Relaxed crystal structures

Rb2Al2Sb2O7 (P-3m1), relaxed in HSE06:
{"group": "P-3m1", "cell": {"a": 5.69, "c": 8.513}, "sites": [["Rb", "2d", "1/3", "2/3", 0.4064], ["Al", "2c", 0, 0, 0.201], ["Sb", "2d", "1/3", "2/3", 0.8478], ["O", "1a", 0, 0, 0], ["O", "6i", 0.1677, 0.8323, 0.7236]]}

TaSbO4 (C2/c), relaxed in HSE06:
{"group": "C2/c", "cell": {"a": 12.142, "b": 4.966, "c": 5.543, "beta": 100.4}, "sites": [["Ta", "4c", 0.25, 0.25, 0], ["Sb", "4e", 0, 0.3074, 0.25], ["O", "8f", 0.2006, -0.0137, 0.7386], ["O", "8f", 0.094, 0.414, 0.9558]]}

TaSbO4 (C2/c), relaxed in HSE06:
{"group": "I2/a", "cell": {"a": 5.775, "b": 11.212, "c": 4.971, "beta": 99.09}, "sites": [["Sb", "4e", 0.25, 0.0826, 0], ["Ta", "4e", 0.25, 0.6701, 0], ["O", "8f", 0.0445, 0.7184, 0.253], ["O", "8f", 0.8895, 0.4605, 0.2572]]}

NbSbO4 (C2/c), relaxed in HSE06:
{"group": "C2/c", "cell": {"a": 12.156, "b": 4.957, "c": 5.526, "beta": 100.25}, "sites": [["Nb", "4c", 0.25, 0.25, 0], ["Sb", "4e", 0, 0.3075, 0.25], ["O", "8f", 0.2011, -0.0127, 0.7372], ["O", "8f", 0.0941, 0.4147, 0.9565]]}
